Relaxed structures from a DFT study of SiHMe3 adsorbed on hydroxylated α-Al2O3(0001), with 15.3 bridging OH per nm²

They can include metastable forms and reference structures, such as a clean host or a free molecule. Learned potentials proposed many of the starting structures, and made any amorphous part.

A slab (Al49C3H31O84Si), relaxed in r2SCAN+rVV10 with the first 35 atoms held:
168
Lattice="12.5758 0 0 -6.2879 10.891 0 0 0 28" pbc="T T F"
Al 0.001 0 5
Al 8.085 1.556 5
Al 3.594 3.112 5
Al -0.897 4.668 5
Al 7.187 6.224 5
Al 2.696 7.78 5
Al -1.796 9.335 5
O 11.002 0.59 5.137
O 1.299 1.069 5.137
O 3.871 1.453 5.137
O 6.511 2.146 5.137
O 9.383 2.625 5.137
O -0.621 3.009 5.137
O 2.019 3.702 5.137
O 4.892 4.181 5.137
O 7.464 4.565 5.137
O -2.472 5.258 5.137
O 0.401 5.737 5.137
O 2.972 6.121 5.137
O 5.612 6.814 5.137
O -4.091 7.293 5.137
O -1.519 7.677 5.137
O 1.121 8.369 5.137
O 3.994 8.848 5.137
O 6.565 9.233 5.137
O -3.37 9.925 5.137
O -0.498 10.404 5.137
O 2.074 10.789 5.137
Al 5.391 1.038 6.002
Al 0.899 2.594 6.002
Al 8.984 4.149 6.002
Al 4.492 5.705 6.002
Al 0.001 7.261 6.002
Al -4.49 8.817 6.002
Al 3.594 10.373 6.002
Al 2.695 0.519 6.281
Al 10.78 2.075 6.281
Al 6.289 3.631 6.281
Al 1.797 5.187 6.281
Al -2.694 6.742 6.281
Al 5.391 8.299 6.281
Al 0.899 9.854 6.281
O 4.275 0.065 7.281
O 6.789 0.559 7.279
O 9.598 0.933 7.279
O -0.216 1.621 7.28
O 2.297 2.115 7.278
O 5.106 2.489 7.279
O 7.868 3.177 7.281
O 10.382 3.671 7.278
O 0.614 4.045 7.278
O 3.377 4.734 7.28
O 5.891 5.227 7.278
O 8.699 5.6 7.279
O -1.114 6.289 7.28
O 1.399 6.783 7.278
O 4.208 7.157 7.279
O 6.97 7.845 7.281
O -3.092 8.338 7.278
O -0.283 8.713 7.279
O 2.479 9.401 7.281
O 4.992 9.894 7.279
O -4.775 10.268 7.279
Al 0.002 -0.001 8.152
Al 8.086 1.554 8.152
Al 3.594 3.111 8.151
Al -0.897 4.666 8.151
Al 7.188 6.222 8.151
Al 2.697 7.778 8.151
Al -1.796 9.334 8.15
Al 5.386 1.039 8.611
Al 0.896 2.594 8.612
Al 8.98 4.15 8.611
Al 4.489 5.707 8.611
Al -0.002 7.262 8.611
Al -4.494 8.818 8.612
Al 3.592 10.374 8.612
O 8.36 0.121 9.465
O 11.185 0.477 9.469
O 1.111 0.963 9.464
O 3.868 1.676 9.463
O 6.693 2.032 9.47
O 9.196 2.52 9.467
O -0.623 3.233 9.463
O 2.203 3.593 9.464
O 4.705 4.077 9.465
O 7.461 4.788 9.463
O -2.289 5.145 9.467
O 0.214 5.633 9.466
O 2.971 6.344 9.464
O 5.796 6.702 9.469
O 8.298 7.187 9.465
O -1.521 7.9 9.462
O 1.306 8.257 9.467
O 3.807 8.744 9.467
O 6.564 9.456 9.465
O -3.187 9.813 9.469
O -0.684 10.3 9.467
Al 2.693 0.518 10.391
Al 10.781 2.073 10.386
Al 6.288 3.63 10.386
Al 1.797 5.185 10.386
Al -2.694 6.741 10.383
Al 5.392 8.297 10.388
Al 0.9 9.853 10.384
Al 12.555 0.02 10.724
Al 8.062 1.577 10.724
Al 3.57 3.131 10.721
Al -0.921 4.688 10.722
Al 7.164 6.244 10.723
Al 2.674 7.799 10.722
Al -1.817 9.354 10.72
O 6.942 0.441 11.619
H 4.818 0.61 11.632
O 9.604 1.099 11.569
O -0.423 1.543 11.627
O 2.435 2.005 11.592
H 0.333 2.155 11.645
O 5.113 2.658 11.564
O 7.661 3.098 11.629
O -2.045 3.555 11.611
H 8.415 3.712 11.649
O 0.62 4.214 11.568
O 3.171 4.652 11.63
O 6.041 5.111 11.612
H 3.924 5.266 11.65
O 8.706 5.766 11.566
O -1.323 6.21 11.628
O 1.55 6.667 11.612
H -0.57 6.824 11.648
O 4.215 7.323 11.569
O 6.765 7.766 11.63
O -2.944 8.221 11.605
O -0.274 8.876 11.563
O 2.272 9.32 11.63
O 5.142 9.778 11.612
H 3.027 9.934 11.65
O -4.769 10.438 11.575
O -2.216 10.878 11.627
H 7.516 8.382 11.653
H 7.36 0.141 12.429
H -1.643 3.266 12.434
H 6.442 4.82 12.435
H 1.952 6.377 12.434
H -2.558 7.92 12.432
H 5.544 9.495 12.437
H 9.772 1.361 12.473
H 2.75 1.743 12.461
H 5.265 2.932 12.468
H 0.785 4.476 12.473
H 8.878 6.017 12.473
H 4.382 7.586 12.473
H -0.08 9.103 12.472
H -4.604 10.715 12.479
H 5.366 1.278 13.824
H -2.013 9.44 13.803
H 2.328 0.773 14.188
C 4.906 1.528 14.783
H 4.614 2.582 14.766
C -2.373 9.524 14.83
H -3.221 8.847 14.951
Si 3.443 0.414 15.122
H -1.581 9.203 15.512
H 5.664 1.41 15.561
C 2.807 0.677 16.862
H 2.515 1.716 17.026
H 1.937 0.05 17.067
H 3.577 0.429 17.598

A slab (Al49C3H31O84Si), relaxed in r2SCAN+rVV10 with the first 35 atoms held:
168
Lattice="12.5758 0 0 -6.2879 10.891 0 0 0 28" pbc="T T F"
Al 0.001 0 5
Al 8.085 1.556 5
Al 3.594 3.112 5
Al -0.897 4.668 5
Al 7.187 6.224 5
Al 2.696 7.78 5
Al -1.796 9.335 5
O 11.002 0.59 5.137
O 1.299 1.069 5.137
O 3.871 1.453 5.137
O 6.511 2.146 5.137
O 9.383 2.625 5.137
O -0.621 3.009 5.137
O 2.019 3.702 5.137
O 4.892 4.181 5.137
O 7.464 4.565 5.137
O -2.472 5.258 5.137
O 0.401 5.737 5.137
O 2.972 6.121 5.137
O 5.612 6.814 5.137
O -4.091 7.293 5.137
O -1.519 7.677 5.137
O 1.121 8.369 5.137
O 3.994 8.848 5.137
O 6.565 9.233 5.137
O -3.37 9.925 5.137
O -0.498 10.404 5.137
O 2.074 10.789 5.137
Al 5.391 1.038 6.002
Al 0.899 2.594 6.002
Al 8.984 4.149 6.002
Al 4.492 5.705 6.002
Al 0.001 7.261 6.002
Al -4.49 8.817 6.002
Al 3.594 10.373 6.002
Al 2.696 0.519 6.281
Al 10.78 2.075 6.281
Al 6.289 3.631 6.281
Al 1.797 5.187 6.281
Al -2.694 6.742 6.281
Al 5.39 8.299 6.281
Al 0.899 9.854 6.281
O 4.275 0.066 7.281
O 6.788 0.559 7.279
O 9.598 0.933 7.279
O -0.216 1.621 7.281
O 2.298 2.115 7.279
O 5.106 2.489 7.279
O 7.868 3.177 7.282
O 10.382 3.67 7.278
O 0.615 4.044 7.279
O 3.377 4.733 7.28
O 5.891 5.227 7.278
O 8.7 5.6 7.279
O -1.114 6.288 7.28
O 1.399 6.782 7.278
O 4.208 7.156 7.279
O 6.97 7.845 7.281
O -3.093 8.339 7.278
O -0.284 8.712 7.278
O 2.479 9.401 7.28
O 4.992 9.894 7.278
O -4.775 10.268 7.279
Al 8.086 1.554 8.153
Al 3.595 3.111 8.15
Al -0.897 4.666 8.151
Al 7.188 6.222 8.151
Al 2.696 7.778 8.15
Al -1.795 9.334 8.15
Al -6.287 10.89 8.151
Al 5.388 1.037 8.611
Al 0.896 2.595 8.612
Al 8.98 4.149 8.612
Al 4.489 5.707 8.611
Al -0.002 7.261 8.611
Al -4.494 8.818 8.611
Al 3.59 10.373 8.612
O 8.358 0.121 9.464
O 11.186 0.478 9.468
O 1.113 0.965 9.467
O 3.87 1.677 9.466
O 6.692 2.034 9.47
O 9.195 2.52 9.468
O -0.623 3.232 9.464
O 2.203 3.59 9.468
O 4.705 4.078 9.464
O 7.462 4.788 9.464
O -2.289 5.144 9.468
O 0.213 5.632 9.466
O 2.97 6.344 9.463
O 5.796 6.702 9.469
O 8.298 7.187 9.465
O -1.523 7.898 9.46
O 1.306 8.257 9.464
O 3.808 8.744 9.465
O 6.565 9.457 9.465
O -3.188 9.813 9.47
O -0.686 10.297 9.464
Al 2.697 0.518 10.387
Al 10.779 2.073 10.387
Al 6.29 3.63 10.385
Al 1.797 5.187 10.387
Al -2.694 6.74 10.384
Al 5.391 8.297 10.387
Al 0.899 9.85 10.388
Al 12.554 0.02 10.721
Al 8.06 1.573 10.727
Al 3.571 3.135 10.719
Al -0.921 4.688 10.723
Al 7.164 6.245 10.722
Al 2.673 7.801 10.721
Al -1.815 9.35 10.72
O 6.928 0.443 11.604
H 4.837 0.593 11.625
O 9.604 1.097 11.567
O -0.422 1.541 11.63
O 2.45 2 11.612
H 0.328 2.159 11.649
O 5.11 2.667 11.576
O 7.662 3.097 11.63
O -2.045 3.555 11.611
H 8.417 3.709 11.649
O 0.621 4.21 11.568
O 3.169 4.655 11.628
O 6.043 5.111 11.613
H 3.92 5.273 11.65
O 8.706 5.768 11.568
O -1.321 6.21 11.628
O 1.547 6.668 11.608
H -0.57 6.827 11.646
O 4.214 7.323 11.568
O 6.764 7.766 11.629
O -2.942 8.22 11.608
O -0.276 8.874 11.561
O 2.271 9.32 11.624
O 5.143 9.778 11.611
O -4.768 10.439 11.576
O -2.213 10.878 11.625
H 7.517 8.38 11.654
H 3.019 9.94 11.652
H 2.854 1.721 12.438
H -1.65 3.267 12.436
H 6.452 4.826 12.434
H 1.94 6.388 12.438
H -2.546 7.927 12.432
H 5.543 9.491 12.435
H 7.277 0.152 12.45
H 9.771 1.344 12.476
H 5.259 2.988 12.465
H 0.789 4.473 12.473
H 8.871 6.033 12.472
H 4.378 7.586 12.473
H -0.08 9.092 12.475
H -4.628 10.734 12.476
H 5.15 1.33 13.762
H -2.568 9.654 13.827
H 0.453 9.74 14.223
C 5.5 1.216 14.789
C -2.201 9.396 14.824
H 6.441 1.762 14.886
H -2.087 8.311 14.89
Si -0.592 10.286 15.15
H 4.769 1.675 15.46
H -2.961 9.692 15.553
C 0.004 9.99 16.898
H 0.137 8.925 17.097
H 0.959 10.486 17.083
H -0.717 10.376 17.623

A slab (Al49C3H31O84Si), relaxed in r2SCAN+rVV10 with the first 35 atoms held:
168
Lattice="12.5758 0 0 -6.2879 10.891 0 0 0 28" pbc="T T F"
Al 0.001 0 5
Al 8.085 1.556 5
Al 3.594 3.112 5
Al -0.897 4.668 5
Al 7.187 6.224 5
Al 2.696 7.78 5
Al -1.796 9.335 5
O 11.002 0.59 5.137
O 1.299 1.069 5.137
O 3.871 1.453 5.137
O 6.511 2.146 5.137
O 9.383 2.625 5.137
O -0.621 3.009 5.137
O 2.019 3.702 5.137
O 4.892 4.181 5.137
O 7.464 4.565 5.137
O -2.472 5.258 5.137
O 0.401 5.737 5.137
O 2.972 6.121 5.137
O 5.612 6.814 5.137
O -4.091 7.293 5.137
O -1.519 7.677 5.137
O 1.121 8.369 5.137
O 3.994 8.848 5.137
O 6.565 9.233 5.137
O -3.37 9.925 5.137
O -0.498 10.404 5.137
O 2.074 10.789 5.137
Al 5.391 1.038 6.002
Al 0.899 2.594 6.002
Al 8.984 4.149 6.002
Al 4.492 5.705 6.002
Al 0.001 7.261 6.002
Al -4.49 8.817 6.002
Al 3.594 10.373 6.002
Al 2.696 0.519 6.281
Al 10.78 2.075 6.281
Al 6.289 3.631 6.281
Al 1.797 5.187 6.281
Al -2.694 6.742 6.281
Al 5.391 8.299 6.281
Al 0.899 9.854 6.281
O 4.275 0.066 7.28
O 6.789 0.559 7.277
O 9.598 0.933 7.279
O -0.217 1.621 7.281
O 2.297 2.115 7.278
O 5.106 2.489 7.278
O 7.869 3.177 7.28
O 10.382 3.671 7.279
O 0.615 4.045 7.279
O 3.377 4.733 7.28
O 5.891 5.227 7.278
O 8.7 5.601 7.279
O -1.115 6.289 7.281
O 1.399 6.783 7.279
O 4.208 7.157 7.279
O 6.97 7.844 7.28
O -3.092 8.338 7.278
O -0.283 8.712 7.279
O 2.478 9.4 7.281
O 4.992 9.894 7.278
O -4.775 10.268 7.278
Al 8.085 1.555 8.151
Al 3.595 3.11 8.15
Al -0.897 4.666 8.152
Al 7.189 6.222 8.151
Al 2.696 7.778 8.15
Al -1.795 9.335 8.15
Al -6.287 10.889 8.151
Al 5.388 1.038 8.611
Al 0.895 2.594 8.611
Al 8.981 4.149 8.612
Al 4.49 5.706 8.611
Al -0.003 7.262 8.612
Al -4.493 8.817 8.611
Al 3.589 10.374 8.612
O 8.358 0.12 9.463
O 11.185 0.477 9.47
O 1.112 0.965 9.466
O 3.868 1.677 9.463
O 6.695 2.037 9.462
O 9.197 2.52 9.467
O -0.623 3.232 9.465
O 2.202 3.59 9.467
O 4.705 4.076 9.466
O 7.462 4.788 9.463
O -2.288 5.145 9.469
O 0.213 5.632 9.466
O 2.971 6.345 9.462
O 5.796 6.701 9.468
O 8.299 7.187 9.466
O -1.521 7.899 9.466
O 1.302 8.256 9.473
O 3.807 8.744 9.466
O 6.564 9.456 9.462
O -3.188 9.813 9.467
O -0.686 10.298 9.463
Al 2.697 0.518 10.386
Al 10.78 2.073 10.39
Al 6.289 3.628 10.386
Al 1.797 5.185 10.382
Al -2.694 6.74 10.388
Al 5.393 8.297 10.385
Al 0.895 9.854 10.393
Al 12.556 0.021 10.722
Al 8.061 1.575 10.721
Al 3.571 3.132 10.722
Al -0.92 4.687 10.724
Al 7.165 6.242 10.722
Al 2.675 7.801 10.72
Al -1.821 9.354 10.72
O 6.923 0.45 11.589
H 4.825 0.599 11.64
O 9.601 1.094 11.569
O -0.423 1.541 11.63
O 2.447 2 11.61
O 5.112 2.657 11.566
O 7.661 3.096 11.628
O -2.045 3.553 11.611
O 0.622 4.213 11.569
O 3.171 4.655 11.627
O 6.039 5.111 11.609
H 3.928 5.266 11.647
O 8.706 5.765 11.568
O -1.322 6.208 11.631
O 1.557 6.664 11.614
O 4.215 7.326 11.571
O 6.766 7.764 11.628
O -2.945 8.222 11.61
H 7.523 8.375 11.648
O -0.284 8.886 11.582
O 2.272 9.324 11.623
O 5.153 9.774 11.616
H 3.009 9.957 11.627
O -4.767 10.435 11.567
O -2.219 10.877 11.626
H 0.329 2.156 11.652
H 8.414 3.71 11.651
H -0.571 6.824 11.662
H 2.845 1.713 12.435
H -1.651 3.266 12.438
H 6.433 4.824 12.436
H 1.974 6.346 12.418
H -2.544 7.938 12.435
H 5.58 9.477 12.423
H 7.237 0.22 12.468
H 9.757 1.348 12.479
H 5.284 2.906 12.473
H 0.784 4.478 12.473
H 8.873 6.024 12.473
H 4.382 7.592 12.475
H -0.15 9.2 12.477
H -4.601 10.696 12.472
H 1.37 8.029 13.685
H 3.806 10.05 13.711
H 7.306 0.021 14.356
C 1.251 8.212 14.755
C 3.625 10.176 14.781
H 0.201 8.053 15.015
H 10.264 0.279 15.069
Si 1.815 9.941 15.175
H 1.84 7.47 15.301
H 4.235 9.445 15.321
C 1.481 10.326 16.976
H 8.072 0.452 17.231
H 0.421 10.223 17.214
H 2.035 9.643 17.624
